Relaxed structures from a DFT study of these cases:
- an O vacancy near the interface of amorphous HfO2 on amorphous InGaZn4O7
- an O vacancy with added NH near the interface of amorphous HfO2 on amorphous InGaZn4O7

They can include metastable forms and reference structures, such as a clean host or a free molecule. Learned potentials proposed many of the starting structures, and made any amorphous part.

A periodic cell (Ga11HHf40In11NO156Zn44, charge +4), relaxed in r2SCAN:
264
Lattice="11 0 0 0 11 0 0 0 26.5684" pbc="T T T"
O 4.387 8.588 0.105
O 2.939 6.443 0.643
O 10.931 7.095 0.566
In 1.424 2.523 0.845
O 9.676 9.468 0.916
O 6.711 8.929 0.973
Zn 0.088 10.787 1.049
Zn 7.316 7.092 1.145
O 1.872 9.978 1.231
O 6.16 5.529 1.318
Zn 5.921 1.773 1.434
Zn 2.845 8.351 1.419
O 1.26 4.475 1.466
O 5.181 10.965 1.507
In 7.958 10.472 1.638
O 10.821 1.556 2.022
Zn 4.396 6 1.97
Zn 3.301 0.053 2.063
Zn 10.14 7.9 2.197
O 7.761 1.426 2.319
O 2.609 1.837 2.444
O 5.375 3.241 2.538
Zn 5.476 9.139 2.581
O 8.862 4.115 2.673
Zn 6.904 4.355 2.711
Ga 9.267 2.347 2.783
O 8.388 7.242 2.79
O 4.183 7.781 2.853
Zn 1.446 5.171 3.209
O 3.439 5.392 3.598
O 0.09 6.506 3.636
O 7.017 9.938 3.596
Zn 0.963 1.833 3.7
In 3.702 3.2 3.72
O 10.237 9.164 3.908
O 3.984 10.544 3.925
In 9.039 5.704 4.119
Zn 5.765 0.254 4.363
O 1.693 3.514 4.418
O 9.94 1.87 4.513
O 2.173 8.352 4.539
Zn 8.202 8.729 4.531
O 7.071 4.864 4.61
Ga 3.581 7.014 4.617
Zn 10.149 10.937 4.706
Ga 0.394 7.951 4.757
O 5.014 2.065 4.995
O 1.27 0.294 5.062
Ga 2.741 10.027 5.123
Zn 6.37 3.337 5.483
O 8.241 7.174 5.667
O 5.054 7.378 5.669
Zn 1.047 4.687 5.899
O 10.046 4.963 5.852
Zn 9.568 3.068 6.102
Zn 6.514 6.132 6.089
O 8.869 10.358 6.062
O 2.392 6.104 6.222
O 6.001 10.857 6.358
Ga 1.18 1.355 6.612
O 0.081 7.924 6.562
Zn 4.673 1.31 6.747
O 7.767 2.42 6.713
Zn 5.366 8.985 6.699
O 3.309 9.495 6.837
Ga 7.69 0.502 6.899
O 0.466 3.003 6.915
O 5.363 4.528 6.853
In 9.47 6.562 7.321
Zn 10.206 9.575 7.329
O 2.853 1.137 7.359
Zn 3.711 5.31 7.455
Zn 1.992 7.672 7.523
O 0.074 0.323 7.678
O 7.63 5.526 7.95
O 6.358 8.337 8.303
In 6.604 3.66 8.406
Ga 2.689 10.47 8.418
O 5.234 2.045 8.477
O 7.722 0.287 8.717
Zn 0.651 3.889 8.7
O 10.673 5.554 8.735
O 9.39 8.401 8.707
O 3.49 6.901 8.822
O 1.471 9.111 8.795
O 2.618 4.163 8.856
Zn 3.32 2.373 9.177
Ga 0.266 0.934 9.417
Zn 4.643 8.361 9.379
O 4.243 10.268 9.529
Zn 5.8 0.559 9.559
In 6.754 6.468 9.585
O 2.075 0.791 9.788
O 10.734 2.607 9.847
In 7.702 9.36 9.75
O 5.368 4.903 10.011
In 10.915 8.937 10.225
Zn 8.313 1.383 10.4
O 7.399 3.138 10.4
In 3.313 5.488 10.414
O 10.144 10.893 10.384
Ga 10.304 5.905 10.475
O 6.065 8.027 10.816
O 8.445 6.118 10.87
O 4.073 2.143 11.021
O 0.56 7.132 11.004
O 6.941 0.023 11.072
Zn 5.604 3.365 11.336
In 3.412 0.033 11.439
O 8.928 8.883 11.455
Zn 8.438 4.279 11.649
Zn 10.821 2.626 11.791
O 10.456 4.564 11.766
O 1.693 9.823 11.855
Zn 2.084 7.952 12.023
O 2.34 4.564 12.109
O 3.736 6.895 12.065
Zn 9.37 10.636 12.208
O 9.122 1.635 12.288
Zn 2.846 2.679 12.511
Zn 8.253 7.406 12.483
Ga 5.175 8.001 12.502
O 4.752 9.805 12.561
Zn 6.433 10.824 12.923
O 1.023 1.786 13.094
O 5.143 4.011 13.15
Zn 0.65 5.44 13.125
O 3.768 1.03 13.413
O 6.494 7.054 13.408
Zn 3.567 5.235 13.527
Zn 1.066 10.767 13.476
O 8.19 4.15 13.585
O 1.385 7.257 13.679
O 6.604 1.626 13.81
O 10.238 10.03 13.838
Ga 8.323 2.307 13.858
O 9.456 6.766 13.864
Zn 6.45 5.104 14.036
Zn 10.713 8.151 14.282
O 7.232 9.626 14.28
O 2.974 3.162 14.611
N 10.985 4.367 14.644
Zn 4.087 10.376 14.576
Hf 4.885 2.293 14.714
O 4.526 8.4 14.732
Hf 1.097 2.671 14.977
O 2.11 10.037 14.977
O 9.41 1.571 15.167
Hf 9.231 5.377 15.322
O 3.199 5.957 15.282
Hf 2.562 7.877 15.296
Hf 8.832 10.366 15.391
Hf 6.566 7.967 15.451
O 7.228 5.993 15.651
O 4.813 0.724 16.017
O 5.25 3.875 15.957
O 0.659 7.903 16.088
O 8.532 8.409 16.129
O 8.233 3.82 16.237
O 0.912 1.36 16.413
O 7.625 0.481 16.584
O 10.378 10.05 16.599
O 1.632 3.996 16.722
H 0.883 4.569 16.953
Hf 3.598 4.957 17.02
O 5.217 6.455 17.033
O 5.92 9.056 17.036
Hf 1.391 10.355 17.015
O 9.855 6.028 17.118
O 2.914 8.809 17.133
Hf 8.82 2.12 17.199
Hf 6.657 4.702 17.395
Hf 10.173 8.043 17.458
Hf 5.878 0.056 17.677
O 10.29 3.518 18.09
Hf 4.456 7.951 18.178
O 7.276 2.82 18.294
O 2.129 0.632 18.384
O 10.095 1.002 18.405
O 2.964 6.278 18.384
Hf 0.89 2.213 18.531
O 4.898 4.222 18.452
O 0.472 9.31 18.616
O 7.705 5.852 18.746
O 4.692 9.89 18.942
O 8.831 8.628 18.951
O 7.417 0.194 19.067
O 5.104 1.48 19.2
O 2.245 3.729 19.214
Hf 9.579 5.116 19.226
O 0.238 6.758 19.314
Hf 9.278 10.58 19.645
O 5.612 7.418 19.818
Hf 4.136 3.195 20.031
Hf 1.804 5.611 20.121
Hf 7.155 1.973 20.275
Hf 7.651 7.649 20.279
O 8.62 3.612 20.373
Hf 1.054 8.74 20.419
O 0.561 1.936 20.524
Hf 4.331 10.963 20.556
O 2.692 7.522 20.716
O 2.386 10.252 20.687
O 10.917 4.636 20.78
O 8.895 1.105 20.905
O 8.937 6.356 20.99
O 5.856 3.377 21.094
O 10.84 10.304 21.062
O 3.304 1.652 21.173
O 3.534 4.92 21.196
O 8.309 9.492 21.31
O 6.123 0.521 21.452
Hf 9.963 2.714 21.585
Hf 4.676 7.356 21.666
Hf 1.555 0.716 21.881
O 4.72 9.411 21.868
O 10.948 7.92 22.067
O 6.707 7.934 22.157
O 1.383 5.861 22.339
Hf 10.197 5.884 22.515
O 5.761 5.846 22.623
O 7.867 2.536 22.727
Hf 6.613 9.997 22.671
O 1.688 3.132 22.926
Hf 6.471 4.018 22.946
Hf 9.931 9.822 22.906
O 10.8 1.115 22.987
Hf 2.895 4.589 23.139
O 1.476 9.699 23.081
O 10.296 3.904 23.227
O 3.589 7.27 23.376
O 8.273 5.418 23.532
Hf 1.557 7.656 23.46
O 4.593 3.439 23.625
O 8.288 10.839 23.577
O 2.377 0.912 23.818
O 8.868 8.192 23.775
Hf 7.1 7.063 24.105
O 5.724 0.598 24.256
Hf 0.511 2.434 24.512
O 10.967 6.699 24.497
O 6.088 8.884 24.489
Hf 7.713 1.418 24.67
Hf 4.035 1.837 24.846
O 2.447 5.635 24.836
O 10.72 9.694 24.848
Zn 9.087 4.071 24.868
O 7.131 3.511 24.994
Hf 1.813 10.385 25.106
O 9.491 2.129 25.154
O 5.602 6.074 25.249
O 2.132 8.358 25.286
Hf 3.899 7.105 25.471
O 2.399 2.893 25.573
O 10.974 4.077 25.738
Hf 9.836 8.074 25.678
O 3.671 0.023 25.8
O 8.129 7.039 25.945
O 0.769 0.903 26.052
Hf 5.553 10.149 26.052
O 7.298 0.315 26.333
Zn 5.908 4.401 26.277
O 5.157 2.599 26.384
Hf 1.072 5.635 26.393

A periodic cell (Ga11HHf40In11NO156Zn44, charge +3, net moment 1 μB), relaxed in r2SCAN:
264
Lattice="11 0 0 0 11 0 0 0 26.5684" pbc="T T T"
O 4.379 8.579 0.125
O 10.934 7.077 0.539
O 2.941 6.446 0.647
O 9.7 9.456 0.843
In 1.412 2.49 0.851
O 6.742 8.95 0.926
Zn 0.127 10.756 1.039
Zn 7.331 7.103 1.126
O 6.16 5.553 1.31
Zn 5.922 1.762 1.433
Zn 2.849 8.348 1.443
O 1.869 9.961 1.357
O 1.275 4.455 1.485
O 5.148 10.978 1.491
In 7.987 10.472 1.594
O 10.823 1.534 2.008
Zn 4.407 6.004 1.973
Zn 3.301 0.049 2.128
Zn 10.17 7.896 2.174
O 7.777 1.416 2.297
O 2.594 1.839 2.468
O 5.351 3.248 2.487
Zn 5.512 9.133 2.525
O 8.873 4.112 2.655
Zn 6.899 4.351 2.687
Ga 9.274 2.349 2.76
O 8.419 7.25 2.777
O 4.209 7.792 2.864
Zn 1.459 5.169 3.225
O 3.445 5.406 3.609
O 0.105 6.511 3.638
O 7.033 9.943 3.57
Zn 0.964 1.84 3.713
In 3.716 3.202 3.711
O 10.249 9.175 3.888
O 3.989 10.574 3.977
In 9.04 5.696 4.106
Zn 5.788 0.241 4.363
O 1.711 3.516 4.444
Zn 8.203 8.673 4.431
O 9.953 1.885 4.495
O 7.073 4.889 4.59
Ga 3.6 7.042 4.599
O 2.179 8.361 4.555
Zn 10.138 10.945 4.682
Ga 0.394 7.96 4.757
O 5.046 2.076 4.984
O 1.264 0.299 5.084
Ga 2.735 10.037 5.146
Zn 6.371 3.378 5.472
O 8.274 7.191 5.66
O 5.039 7.394 5.699
Zn 1.054 4.688 5.914
O 10.056 4.966 5.853
Zn 9.572 3.073 6.085
Zn 6.525 6.163 6.063
O 8.892 10.426 6.076
O 2.379 6.111 6.242
O 6.012 10.864 6.369
Ga 1.187 1.356 6.631
O 0.092 7.953 6.57
Zn 4.686 1.329 6.729
O 7.776 2.448 6.719
Zn 5.374 9 6.712
Ga 7.693 0.533 6.912
O 0.454 2.996 6.939
O 5.374 4.534 6.863
O 3.293 9.5 6.865
In 9.475 6.569 7.311
Zn 10.18 9.592 7.306
O 2.871 1.154 7.372
Zn 3.733 5.335 7.424
Zn 2.008 7.698 7.514
O 0.134 0.293 7.721
O 7.646 5.547 7.983
O 6.357 8.356 8.335
In 6.625 3.683 8.393
Ga 2.688 10.479 8.44
O 5.266 2.06 8.458
O 7.737 0.313 8.732
Zn 0.64 3.895 8.716
O 9.375 8.42 8.699
O 10.666 5.566 8.755
O 3.518 6.914 8.813
O 2.611 4.169 8.861
O 1.52 9.086 8.867
Zn 3.345 2.384 9.141
Ga 0.281 0.941 9.449
Zn 4.641 8.383 9.403
O 4.257 10.289 9.546
Zn 5.807 0.595 9.573
In 6.749 6.491 9.604
O 2.088 0.808 9.807
In 7.695 9.383 9.762
O 10.757 2.611 9.9
O 5.367 4.925 10.038
In 10.885 8.923 10.19
Zn 8.338 1.412 10.412
O 7.413 3.157 10.414
In 3.311 5.51 10.381
O 10.152 10.887 10.396
Ga 10.286 5.908 10.495
O 8.431 6.129 10.9
O 6.061 8.057 10.859
O 4.124 2.116 10.975
O 0.54 7.147 11.029
O 6.963 0.05 11.086
Zn 5.619 3.375 11.326
In 3.428 0.068 11.445
O 8.912 8.876 11.469
Zn 8.425 4.297 11.688
O 10.447 4.588 11.798
Zn 10.859 2.669 11.854
O 1.718 9.892 11.912
O 3.718 6.957 12.038
Zn 2.051 8.01 12.023
O 2.356 4.579 12.117
Zn 9.37 10.635 12.198
O 9.168 1.65 12.313
Zn 2.904 2.735 12.434
Zn 8.216 7.402 12.517
Ga 5.168 8.048 12.546
O 4.742 9.873 12.614
Zn 6.462 10.83 12.927
O 5.053 3.964 13.131
Zn 0.662 5.478 13.137
O 1.085 1.896 13.21
Zn 3.65 5.377 13.4
O 6.439 6.997 13.438
O 3.733 1.189 13.452
Zn 1.064 10.838 13.5
O 8.166 4.148 13.627
O 1.369 7.299 13.69
O 6.657 1.604 13.842
O 10.242 10.066 13.836
Ga 8.369 2.309 13.887
O 9.453 6.778 13.891
Zn 6.395 5.015 14.157
Zn 10.696 8.184 14.276
O 7.225 9.585 14.258
N 0.025 4.349 14.639
Zn 4.076 10.401 14.593
Hf 4.924 2.262 14.738
O 4.501 8.396 14.707
O 2.109 10.059 14.992
Hf 1.203 2.698 15.119
O 9.431 1.567 15.218
O 3.097 3.185 15.216
O 3.193 5.958 15.176
Hf 9.235 5.361 15.33
Hf 2.569 7.878 15.294
Hf 8.796 10.383 15.365
Hf 6.548 7.936 15.466
O 7.284 6.02 15.709
O 5.453 3.959 15.81
O 4.83 0.681 16.023
O 0.656 8.008 16.108
O 8.509 8.428 16.127
O 8.261 3.818 16.289
O 7.578 0.468 16.558
O 1.075 1.348 16.576
O 10.336 10.081 16.575
O 1.47 4.09 16.813
Hf 3.576 4.819 16.814
H 0.763 4.721 17.02
O 5.177 6.411 17.002
O 5.882 8.993 17.042
Hf 1.321 10.255 16.989
O 9.908 6.022 17.117
Hf 8.755 2.084 17.235
O 2.884 8.773 17.153
Hf 6.647 4.698 17.417
Hf 10.1 8.039 17.436
Hf 5.865 10.978 17.687
O 10.235 3.495 18.159
Hf 4.379 7.832 18.213
O 7.243 2.83 18.332
O 4.822 4.096 18.311
O 2.915 6.137 18.26
O 10.075 0.992 18.386
O 2.097 0.529 18.475
Hf 0.808 2.258 18.562
O 0.352 9.325 18.626
O 7.694 5.854 18.762
O 8.777 8.613 18.928
O 4.688 9.813 18.95
O 7.429 0.195 19.041
O 5.082 1.423 19.181
O 2.212 3.643 19.271
Hf 9.54 5.1 19.274
O 0.264 6.802 19.373
Hf 9.291 10.555 19.63
O 5.612 7.357 19.804
Hf 4.126 3.156 19.996
Hf 1.843 5.58 20.044
Hf 7.147 1.936 20.309
Hf 7.631 7.638 20.286
O 8.594 3.61 20.404
Hf 1.022 8.652 20.381
O 0.531 1.908 20.532
O 2.77 7.537 20.506
O 2.333 10.271 20.479
Hf 4.319 10.925 20.53
O 10.915 4.618 20.77
O 8.899 1.068 20.896
O 8.938 6.357 20.996
O 3.284 1.613 21.15
O 5.835 3.366 21.064
O 3.558 4.952 21.12
O 10.843 10.269 21.056
O 8.299 9.468 21.289
O 6.104 0.487 21.436
Hf 9.937 2.685 21.607
Hf 4.662 7.343 21.645
Hf 1.538 0.651 21.838
O 4.659 9.403 21.872
O 6.665 7.942 22.146
O 10.926 7.937 22.076
O 1.402 5.926 22.28
Hf 10.223 5.847 22.502
O 5.723 5.831 22.605
O 7.835 2.506 22.691
Hf 6.548 9.994 22.707
Hf 6.484 4.014 22.926
Hf 9.848 9.793 22.851
O 10.822 1.114 22.966
O 1.756 3.249 22.998
O 1.667 9.681 22.968
Hf 2.969 4.691 23.112
O 10.303 3.894 23.218
O 3.537 7.21 23.33
O 8.239 5.379 23.512
Hf 1.511 7.679 23.477
O 4.605 3.44 23.608
O 8.252 10.821 23.566
O 2.353 0.955 23.77
O 8.819 8.187 23.761
Hf 7.08 7.034 24.09
O 5.71 0.563 24.221
Hf 0.553 2.441 24.487
O 10.94 6.655 24.475
O 6.029 8.847 24.492
Hf 7.716 1.426 24.659
O 10.793 9.584 24.699
Hf 4.019 1.831 24.788
Zn 9.112 4.073 24.882
O 2.445 5.628 24.854
O 7.106 3.493 24.994
Hf 1.833 10.394 25.022
O 9.497 2.111 25.103
O 5.574 6.066 25.224
O 2.148 8.374 25.275
Hf 3.889 7.124 25.469
O 2.437 2.836 25.632
O 3.658 0.006 25.748
O 10.999 4.042 25.75
Hf 9.823 8.046 25.652
O 8.145 6.981 25.909
O 0.769 0.85 26.009
Hf 5.545 10.136 26.072
O 7.285 0.33 26.313
O 5.214 2.593 26.327
Zn 5.912 4.429 26.286
Hf 1.088 5.606 26.414

A periodic cell (Ga11HHf40In11NO156Zn44, charge +1, net moment 1 μB), relaxed in r2SCAN:
264
Lattice="11 0 0 0 11 0 0 0 26.5684" pbc="T T T"
O 4.372 8.585 0.106
O 2.929 6.442 0.634
O 10.936 7.095 0.568
In 1.507 2.513 0.802
O 6.748 8.953 0.915
O 9.693 9.482 0.916
Zn 0.116 10.793 1.043
Zn 7.318 7.097 1.123
O 6.156 5.536 1.314
Zn 5.889 1.778 1.412
O 1.29 4.46 1.438
Zn 2.832 8.348 1.409
O 1.842 9.957 1.403
O 5.165 10.96 1.529
In 7.962 10.5 1.592
Zn 4.404 6.005 1.95
O 10.862 1.577 1.999
Zn 3.308 0.037 2.112
Zn 10.16 7.92 2.189
O 7.792 1.432 2.318
O 2.631 1.848 2.439
Zn 5.514 9.132 2.513
O 5.412 3.22 2.582
Ga 9.3 2.355 2.747
O 8.902 4.12 2.653
Zn 6.929 4.354 2.679
O 8.413 7.245 2.784
O 4.205 7.794 2.843
Zn 1.462 5.16 3.185
O 3.441 5.409 3.594
O 0.116 6.497 3.643
O 7.03 9.94 3.58
Zn 0.985 1.833 3.682
In 3.732 3.204 3.714
O 10.256 9.162 3.913
O 3.982 10.575 3.981
In 9.05 5.695 4.104
Zn 5.78 0.248 4.349
O 1.717 3.512 4.417
Zn 8.2 8.668 4.427
O 9.962 1.876 4.492
O 7.099 4.875 4.606
Ga 3.614 7.041 4.574
O 2.187 8.348 4.562
Zn 10.139 10.94 4.683
Ga 0.405 7.944 4.76
O 5.023 2.059 5.019
O 1.27 0.294 5.071
Ga 2.737 10.028 5.147
Zn 6.361 3.361 5.444
O 8.282 7.191 5.662
O 5.052 7.38 5.675
O 10.061 4.954 5.846
Zn 1.058 4.679 5.891
Zn 9.57 3.063 6.075
Zn 6.533 6.145 6.061
O 8.904 10.413 6.086
O 2.381 6.088 6.252
O 6.016 10.851 6.364
Ga 1.188 1.345 6.62
O 0.101 7.936 6.571
O 7.774 2.428 6.716
Zn 5.38 8.988 6.69
Zn 4.681 1.302 6.752
Ga 7.694 0.514 6.909
O 0.465 2.987 6.916
O 5.368 4.513 6.86
O 3.304 9.487 6.861
In 9.483 6.561 7.302
Zn 10.194 9.574 7.32
O 2.862 1.132 7.377
Zn 3.724 5.302 7.444
Zn 2.006 7.663 7.527
O 0.135 0.285 7.712
O 7.657 5.515 7.952
O 6.366 8.338 8.298
In 6.616 3.65 8.383
Ga 2.688 10.461 8.439
O 5.251 2.029 8.484
O 7.73 0.285 8.73
Zn 0.665 3.887 8.694
O 10.69 5.557 8.722
O 9.397 8.405 8.714
O 3.517 6.886 8.827
O 1.507 9.077 8.846
O 2.627 4.15 8.867
Zn 3.34 2.364 9.182
Ga 0.286 0.929 9.44
Zn 4.651 8.358 9.38
O 4.252 10.262 9.541
Zn 5.802 0.557 9.583
In 6.758 6.461 9.563
O 2.092 0.784 9.814
O 10.75 2.604 9.845
In 7.703 9.356 9.757
O 5.383 4.895 10.016
In 10.917 8.937 10.234
Zn 8.316 1.374 10.413
O 7.407 3.129 10.39
In 3.335 5.48 10.421
O 10.156 10.899 10.407
Ga 10.299 5.899 10.458
O 6.086 8.014 10.806
O 8.445 6.123 10.857
O 4.094 2.129 11.025
O 0.541 7.127 11.022
O 6.948 0.018 11.09
Zn 5.614 3.358 11.338
In 3.427 0.023 11.466
O 8.934 8.89 11.459
Zn 8.43 4.282 11.64
O 10.444 4.563 11.745
Zn 10.809 2.637 11.796
O 1.694 9.82 11.864
O 3.742 6.9 12.047
Zn 2.097 7.951 12.012
O 2.336 4.567 12.095
Zn 9.371 10.636 12.234
O 9.117 1.634 12.299
Zn 2.827 2.663 12.483
Zn 8.262 7.407 12.477
Ga 5.184 7.99 12.493
O 4.77 9.784 12.546
Zn 6.424 10.821 12.947
O 1.014 1.771 13.082
O 5.14 4.009 13.145
Zn 0.642 5.475 13.094
O 3.776 1.008 13.429
O 6.51 7.063 13.4
Zn 1.072 10.756 13.492
O 8.174 4.146 13.568
Zn 3.525 5.164 13.579
O 1.401 7.266 13.671
O 6.595 1.631 13.815
Ga 8.314 2.307 13.877
O 9.467 6.766 13.85
O 10.245 10.02 13.856
Zn 6.438 5.112 14.02
Zn 10.724 8.139 14.314
O 7.255 9.636 14.297
O 2.966 3.18 14.564
N 10.959 4.357 14.593
Zn 4.088 10.375 14.613
Hf 4.869 2.29 14.712
O 4.542 8.398 14.736
Hf 1.102 2.662 14.965
O 2.109 10.026 14.986
O 9.407 1.563 15.17
Hf 9.206 5.377 15.309
O 3.193 5.947 15.31
Hf 2.575 7.869 15.302
Hf 8.861 10.349 15.435
Hf 6.58 7.978 15.46
O 7.21 5.989 15.634
O 4.816 0.741 16.04
O 5.21 3.868 15.966
O 0.678 7.833 16.088
O 8.548 8.388 16.133
O 8.209 3.804 16.21
O 0.92 1.351 16.379
O 7.64 0.462 16.608
O 10.415 10.001 16.63
O 1.627 3.973 16.691
H 0.866 4.507 16.974
O 5.216 6.46 17.043
O 5.939 9.065 17.047
Hf 1.424 10.367 17.043
Hf 3.562 4.961 17.076
O 9.83 6.008 17.086
O 2.945 8.822 17.117
Hf 8.82 2.13 17.214
Hf 6.643 4.699 17.39
Hf 10.231 7.995 17.498
Hf 5.886 0.078 17.702
O 10.283 3.513 18.067
Hf 4.473 7.959 18.182
O 7.28 2.832 18.306
O 2.138 0.639 18.397
O 10.11 0.985 18.379
O 2.968 6.316 18.412
Hf 0.913 2.203 18.5
O 4.899 4.241 18.46
O 0.578 9.238 18.627
O 7.689 5.845 18.72
O 8.859 8.638 18.95
O 4.692 9.905 18.948
O 7.407 0.218 19.096
O 5.107 1.495 19.206
O 2.255 3.761 19.173
Hf 9.567 5.119 19.2
O 0.191 6.679 19.224
Hf 9.263 10.604 19.649
O 5.605 7.434 19.831
Hf 4.136 3.214 20.043
Hf 1.764 5.604 20.148
Hf 7.157 1.998 20.343
Hf 7.652 7.682 20.289
O 8.628 3.625 20.375
O 0.556 1.96 20.491
Hf 1.091 8.808 20.483
Hf 4.336 10.987 20.566
O 2.404 10.287 20.744
O 10.904 4.645 20.776
O 2.658 7.5 20.773
O 8.913 1.122 20.904
O 8.928 6.371 20.953
O 5.847 3.429 21.088
O 10.825 10.327 21.053
O 3.309 1.685 21.159
O 3.464 4.863 21.235
O 8.295 9.503 21.3
O 6.112 0.54 21.473
Hf 9.974 2.737 21.577
Hf 4.671 7.365 21.695
Hf 1.552 0.781 21.886
O 4.734 9.424 21.855
O 10.938 7.888 22.042
O 6.707 7.938 22.168
O 1.359 5.817 22.364
Hf 10.14 5.886 22.52
O 5.686 5.862 22.643
O 7.79 2.536 22.673
Hf 6.604 10.004 22.694
O 1.589 3.026 22.848
Hf 9.93 9.845 22.919
O 10.783 1.093 22.991
Hf 6.459 4.047 22.981
O 1.398 9.659 23.058
O 10.234 3.914 23.235
Hf 2.807 4.467 23.16
O 3.589 7.402 23.403
O 8.227 5.465 23.464
Hf 1.544 7.618 23.456
O 4.556 3.413 23.607
O 8.276 10.863 23.566
O 2.447 0.841 23.764
O 8.863 8.222 23.782
Hf 7.09 7.068 24.117
O 5.694 0.583 24.259
Hf 0.408 2.442 24.524
O 10.938 6.7 24.498
O 6.087 8.899 24.499
Hf 7.703 1.475 24.645
O 2.426 5.667 24.793
Hf 4.045 1.811 24.858
Zn 9.054 4.138 24.934
O 10.686 9.737 24.866
O 7.109 3.545 24.982
Hf 1.796 10.379 25.04
O 9.471 2.084 25.168
O 5.586 6.09 25.254
O 2.074 8.361 25.299
O 2.33 2.941 25.445
Hf 3.894 7.123 25.461
O 10.919 4.113 25.742
Hf 9.832 8.086 25.678
O 3.629 0.002 25.828
O 8.164 6.997 25.927
O 0.808 0.903 26.046
Hf 5.54 10.158 26.072
O 7.249 0.388 26.331
Zn 5.858 4.373 26.286
O 5.01 2.601 26.407
Hf 1.064 5.641 26.375
